Relaxed surfaces of AgAlGeS4 (I-4)

Miller indices refer to the conventional cell with roughly a = 5.8 Å, c = 9.7 Å. A slab's termination, or an adsorbate's site, needn't be the most stable one. Unless it was free, the lattice is the bulk crystal's, which may come from another functional.

A (100) slab (3 Ag, 3 Al, 3 Ge and 12 S atoms), relaxed in r2SCAN:
21
Lattice="5.744 0 0 0 9.6418 0 0 0 23.0894" pbc="T T F"
S 4.474 3.64 7.043
S 1.244 1.119 7.47
Ge 5.556 2.519 8.459
Ag 3.036 4.427 8.842
Al 2.442 0.533 9.18
S 4.302 1.303 9.992
S 1.12 3.514 10.05
S 1.63 8.283 10.027
S 4.334 6.078 10.308
Al 0 4.79 11.545
Ge 2.872 7.19 11.545
Ag 0 9.531 11.545
S 1.41 6.078 12.782
S 4.624 3.514 13.04
S 1.442 1.303 13.098
S 4.114 8.283 13.063
Al 3.302 0.533 13.909
Ag 2.708 4.427 14.248
Ge 0.188 2.519 14.63
S 4.5 1.119 15.619
S 1.27 3.64 16.046

A (100) slab with CO added as an adsorbate (6 Ag, 6 Al, 1 C, 6 Ge, 1 O and 24 S atoms), relaxed in r2SCAN with the first 24 atoms held:
44
Lattice="5.744 9.6418 0 -5.744 9.6418 0 0 0 23.0894" pbc="T T F"
S -1.27 3.64 5.793
S -1.27 13.282 5.793
S -4.5 10.761 6.22
S 1.244 10.761 6.22
Ge -0.188 2.519 7.209
Ge -0.188 12.161 7.209
Ag -2.708 14.069 7.592
Ag 3.036 14.069 7.592
Al -3.302 10.175 7.93
Al 2.442 10.175 7.93
S -1.442 10.945 8.742
S 4.302 10.945 8.742
S 1.12 3.514 8.8
S -4.114 8.283 8.777
S 1.63 8.283 8.777
S 1.12 13.156 8.8
S -1.41 6.078 9.058
S -1.41 15.72 9.058
Al 0 4.79 10.295
Ge -2.872 7.19 10.295
Ge 2.872 7.19 10.295
Ag 0 9.531 10.295
Al 0 14.432 10.295
Ag 0 19.173 10.295
S 1.405 6.083 11.535
S 1.408 15.722 11.532
S -1.125 3.51 11.783
S -1.629 8.277 11.804
S 4.109 8.284 11.816
S 1.427 10.941 11.842
S -4.263 10.967 11.819
S -1.14 13.172 11.773
Al 3.284 10.173 12.653
Al -2.642 9.952 12.913
Ag 2.685 14.034 12.98
Ag -3.054 14.067 12.994
Ge 0.194 2.494 13.34
Ge 0.139 12.149 13.35
C -3.743 8.743 14.285
S 4.505 10.742 14.354
S -1.248 10.755 14.399
S 1.28 3.579 14.789
S 1.233 13.27 14.771
O -4.297 8.061 14.98

A (100) slab with CO added as an adsorbate (6 Ag, 6 Al, 1 C, 6 Ge, 1 O and 24 S atoms), relaxed in r2SCAN with the first 24 atoms held:
44
Lattice="5.744 9.6418 0 -5.744 9.6418 0 0 0 23.0894" pbc="T T F"
S -1.27 3.64 5.793
S -1.27 13.282 5.793
S -4.5 10.761 6.22
S 1.244 10.761 6.22
Ge -0.188 2.519 7.209
Ge -0.188 12.161 7.209
Ag -2.708 14.069 7.592
Ag 3.036 14.069 7.592
Al -3.302 10.175 7.93
Al 2.442 10.175 7.93
S -1.442 10.945 8.742
S 4.302 10.945 8.742
S 1.12 3.514 8.8
S -4.114 8.283 8.777
S 1.63 8.283 8.777
S 1.12 13.156 8.8
S -1.41 6.078 9.058
S -1.41 15.72 9.058
Al 0 4.79 10.295
Ge -2.872 7.19 10.295
Ge 2.872 7.19 10.295
Ag 0 9.531 10.295
Al 0 14.432 10.295
Ag 0 19.173 10.295
S 1.406 6.081 11.533
S 1.464 15.659 11.537
S -1.191 3.545 11.782
S -1.652 8.331 11.801
S 4.117 8.277 11.814
S -4.306 10.997 11.815
S 1.484 10.981 11.775
S -1.112 13.153 11.787
Al 3.334 10.209 12.605
Al -2.413 10.272 12.601
Ag -3.019 14.076 12.995
Ge 0.155 2.562 13.331
Ge 0.262 12.176 13.329
Ag -2.743 4.889 13.446
S -1.184 10.78 14.319
S 4.514 10.77 14.335
C -1.558 6.215 14.579
S 1.221 3.696 14.761
S 1.331 13.283 14.758
O -1.024 6.866 15.328

A (100) slab (6 Ag, 6 Al, 6 Ge and 24 S atoms), relaxed in r2SCAN with the first 24 atoms held:
42
Lattice="5.744 9.6418 0 -5.744 9.6418 0 0 0 23.0894" pbc="T T F"
S -1.27 3.64 5.793
S -1.27 13.282 5.793
S -4.5 10.761 6.22
S 1.244 10.761 6.22
Ge -0.188 2.519 7.209
Ge -0.188 12.161 7.209
Ag -2.708 14.069 7.592
Ag 3.036 14.069 7.592
Al -3.302 10.175 7.93
Al 2.442 10.175 7.93
S -1.442 10.945 8.742
S 4.302 10.945 8.742
S 1.12 3.514 8.8
S -4.114 8.283 8.777
S 1.63 8.283 8.777
S 1.12 13.156 8.8
S -1.41 6.078 9.058
S -1.41 15.72 9.058
Al 0 4.79 10.295
Ge -2.872 7.19 10.295
Ge 2.872 7.19 10.295
Ag 0 9.531 10.295
Al 0 14.432 10.295
Ag 0 19.173 10.295
S 1.406 6.081 11.531
S 1.411 15.72 11.532
S -1.116 3.506 11.786
S -1.63 8.28 11.814
S 4.115 8.28 11.814
S -4.298 10.941 11.845
S 1.449 10.948 11.835
S -1.115 13.157 11.794
Al 3.318 10.189 12.641
Al -2.433 10.178 12.656
Ag -3.036 14.081 12.992
Ag 2.715 14.076 12.992
Ge 0.198 2.521 13.378
Ge 0.2 12.157 13.377
S -1.232 10.76 14.366
S 4.505 10.764 14.362
S 1.277 3.644 14.794
S 1.291 13.272 14.794
